Relaxed structures: Fm-3m CaS(100) on F-43m BN(100)

4 cells of CaS(100) on 10 of BN(100), with [01-1] along [02-1]; the film is strained by +0.4% and +0.4% in the plane and +0.1% along its normal. The learned potential PET-MAD placed the film on the substrate, for up to three pairs of terminations. DFT then relaxed up to 6 Å on each side of the interface, with the rest of the substrate held and the rest of the film rigid, and the same atoms of each slab alone.

The interface (80 B, 28 Ca, 80 N and 28 S atoms), relaxed in r2SCAN+rVV10:
216
Lattice="-2.5531 7.6592 0 -7.6592 -2.5531 0 0 0 46.08" pbc="T T F"
B -5.109 0.002 6.715
B -0.003 0.002 6.715
B -7.662 2.555 6.715
B -2.556 2.555 6.715
B -5.109 5.108 6.715
N -7.661 -1.284 7.099
N -5.107 -1.267 7.096
N -7.66 1.286 7.096
N -5.107 1.27 7.099
N -2.554 1.286 7.096
N -7.661 3.823 7.099
N -5.107 3.839 7.096
N -2.554 3.823 7.099
N -5.107 6.376 7.099
N -2.554 6.392 7.096
B -6.383 -1.276 8.003
B -3.828 -1.276 8.003
B -6.382 1.277 8.003
B -3.83 1.277 8.003
B -1.276 1.277 8.003
B -8.935 3.831 8.003
B -6.383 3.83 8.003
B -3.828 3.83 8.003
B -1.277 3.83 8.003
B -3.83 6.383 8.003
N -6.395 0 8.91
N -3.817 0 8.911
N -1.289 0 8.91
N -8.948 2.553 8.91
N -6.37 2.553 8.911
N -3.842 2.553 8.91
N -1.264 2.553 8.911
N -8.923 5.106 8.911
N -6.395 5.106 8.91
N -3.817 5.106 8.911
B -7.658 0.001 9.818
B -5.106 0 9.817
B -2.552 0.001 9.818
B 0 0 9.817
B -7.659 2.553 9.817
B -5.105 2.554 9.818
B -2.553 2.553 9.817
B -7.658 5.107 9.818
B -5.106 5.106 9.817
B -2.552 5.107 9.818
N -7.659 -1.276 10.707
N -5.106 -1.276 10.707
N -7.659 1.276 10.707
N -5.106 1.277 10.707
N -2.553 1.276 10.707
N -7.659 3.83 10.707
N -5.106 3.83 10.707
N -2.553 3.83 10.707
N -5.106 6.383 10.707
N -2.553 6.383 10.707
B -6.383 -1.276 11.61
B -3.83 -1.276 11.61
B -6.383 1.276 11.61
B -3.83 1.276 11.61
B -1.276 1.277 11.61
B -8.936 3.83 11.61
B -6.383 3.83 11.61
B -3.83 3.83 11.61
B -1.276 3.83 11.61
B -3.83 6.383 11.61
N -6.383 0 12.512
N -3.83 0 12.512
N -1.276 0 12.512
N -8.936 2.553 12.512
N -6.383 2.553 12.512
N -3.83 2.553 12.512
N -1.276 2.553 12.512
N -8.936 5.106 12.512
N -6.383 5.106 12.512
N -3.83 5.106 12.512
B -7.659 0 13.415
B -5.106 0 13.415
B -2.553 0 13.415
B 0 0 13.415
B -7.659 2.553 13.415
B -5.106 2.553 13.415
B -2.553 2.553 13.415
B -7.659 5.106 13.415
B -5.106 5.106 13.415
B -2.553 5.106 13.415
N -7.659 -1.276 14.318
N -5.106 -1.276 14.318
N -7.659 1.276 14.318
N -5.106 1.277 14.318
N -2.553 1.276 14.318
N -7.659 3.83 14.318
N -5.106 3.83 14.318
N -2.553 3.83 14.318
N -5.106 6.383 14.318
N -2.553 6.383 14.318
B -6.383 -1.276 15.22
B -3.83 -1.276 15.22
B -6.383 1.276 15.22
B -3.83 1.276 15.22
B -1.276 1.277 15.22
B -8.936 3.83 15.22
B -6.383 3.83 15.22
B -3.83 3.83 15.22
B -1.276 3.83 15.22
B -3.83 6.383 15.22
N -6.383 0 16.123
N -3.83 0 16.123
N -1.276 0 16.123
N -8.936 2.553 16.123
N -6.383 2.553 16.123
N -3.83 2.553 16.123
N -1.276 2.553 16.123
N -8.936 5.106 16.123
N -6.383 5.106 16.123
N -3.83 5.106 16.123
B -7.656 0.007 17.028
B -5.115 0.007 17.026
B -2.552 0.006 17.012
B -7.655 2.547 17.023
B -5.106 2.548 17.032
B -2.56 2.57 17.018
B -10.207 5.103 17.027
B -7.665 5.101 17.025
B -5.097 5.09 17.018
B -2.555 5.102 17.029
N -7.657 -1.291 17.919
N -5.123 -1.253 17.922
N -7.66 1.294 17.931
N -2.57 1.296 17.907
N -7.643 3.801 17.925
N -5.085 3.825 17.925
N -2.562 3.836 17.924
N -5.091 6.365 17.911
N -2.541 6.394 17.946
N -5.129 1.259 17.951
B -3.852 1.313 18.83
B -1.284 1.344 18.787
B -8.905 3.801 18.838
B -6.326 3.777 18.827
B -1.303 3.841 18.833
B -6.381 6.358 18.775
B -6.419 -1.237 18.866
B -6.43 1.256 18.898
B -3.812 3.832 18.884
B -3.809 6.35 18.855
N -1.314 2.568 19.623
N -6.342 5.086 19.633
N -3.857 -0.029 19.719
N -1.275 0.031 19.744
N -6.331 2.541 19.796
N -8.937 2.566 19.769
N -3.868 2.563 19.767
N -8.88 5.131 19.774
N -3.749 5.105 19.805
N -6.52 -0.035 19.853
B -2.568 0.008 19.949
B -7.582 5.092 20.052
B -7.844 -0.008 20.397
B -5.081 2.315 20.397
B -2.5 5.368 20.394
Ca -7.501 2.693 21.943
Ca -5.997 -1.117 22.168
Ca -3.741 3.894 22.245
S -2.409 6.255 22.245
S -8.441 0.025 22.331
S -4.943 1.494 22.268
Ca -2.279 0.02 22.501
S -6.196 5.217 22.594
S -3.551 3.876 25.148
S -6.131 -1.2 25.15
S -2.282 0.109 25.197
Ca -4.899 1.386 25.186
S -7.423 2.619 25.174
Ca -0.966 2.653 25.201
Ca -6.157 5.153 25.249
Ca -2.267 6.416 25.171
Ca -6.125 -1.202 28.015
Ca -2.295 0.074 28.015
S -4.848 1.351 28.015
Ca -7.401 2.627 28.015
S -1.019 2.627 28.015
Ca -3.572 3.904 28.015
S -6.125 5.18 28.015
S -2.295 6.457 28.015
S -6.125 -1.202 30.86
S -2.295 0.074 30.86
Ca -4.848 1.351 30.86
S -7.401 2.627 30.86
Ca -1.019 2.627 30.86
S -3.572 3.904 30.86
Ca -6.125 5.18 30.86
Ca -2.295 6.457 30.86
Ca -6.125 -1.202 33.705
Ca -2.295 0.074 33.705
S -4.848 1.351 33.705
Ca -7.401 2.627 33.705
S -1.019 2.627 33.705
Ca -3.572 3.904 33.705
S -6.125 5.18 33.705
S -2.295 6.457 33.705
S -6.124 -1.204 36.524
S -2.294 0.072 36.524
S -7.4 2.626 36.524
S -3.571 3.902 36.524
Ca -4.845 1.349 36.558
Ca -1.015 2.625 36.558
Ca -6.121 5.178 36.558
Ca -2.292 6.455 36.558
Ca -6.12 -1.207 39.312
Ca -2.29 0.07 39.312
Ca -7.396 2.622 39.312
Ca -3.567 3.899 39.312
S -4.844 1.347 39.395
S -1.014 2.624 39.395
S -6.12 5.177 39.395
S -2.291 6.453 39.395

The strained slab of Fm-3m CaS(100) alone (28 Ca and 28 S atoms), relaxed in r2SCAN+rVV10:
56
Lattice="-2.5531 7.6592 0 -7.6592 -2.5531 0 0 0 30.24" pbc="T T F"
S -4.865 1.359 6.583
S -1.035 2.635 6.583
S -6.141 5.188 6.583
S -2.311 6.465 6.583
Ca -6.141 -1.195 6.677
Ca -2.311 0.082 6.677
Ca -7.417 2.635 6.677
Ca -3.588 3.912 6.677
Ca -4.865 1.36 9.428
Ca -1.036 2.636 9.428
Ca -6.142 5.189 9.428
Ca -2.312 6.466 9.428
S -6.142 -1.193 9.45
S -2.312 0.083 9.45
S -7.418 2.637 9.45
S -3.589 3.913 9.45
Ca -6.143 -1.191 12.275
Ca -2.313 0.085 12.275
S -4.866 1.362 12.275
Ca -7.419 2.638 12.275
S -1.037 2.638 12.275
Ca -3.59 3.915 12.275
S -6.143 5.191 12.275
S -2.313 6.468 12.275
S -6.143 -1.191 15.12
S -2.313 0.085 15.12
Ca -4.866 1.362 15.12
S -7.419 2.638 15.12
Ca -1.037 2.638 15.12
S -3.59 3.915 15.12
Ca -6.143 5.191 15.12
Ca -2.313 6.468 15.12
Ca -6.143 -1.191 17.965
Ca -2.313 0.085 17.965
S -4.866 1.362 17.965
Ca -7.419 2.638 17.965
S -1.037 2.638 17.965
Ca -3.59 3.915 17.965
S -6.143 5.191 17.965
S -2.313 6.468 17.965
S -6.142 -1.193 20.784
S -2.312 0.084 20.784
Ca -4.863 1.36 20.819
S -7.418 2.637 20.784
Ca -1.033 2.637 20.819
S -3.589 3.913 20.784
Ca -6.139 5.189 20.819
Ca -2.31 6.466 20.819
Ca -6.138 -1.196 23.572
Ca -2.308 0.081 23.572
Ca -7.414 2.634 23.572
Ca -3.585 3.91 23.572
S -4.862 1.358 23.655
S -1.032 2.635 23.655
S -6.138 5.188 23.655
S -2.309 6.464 23.655
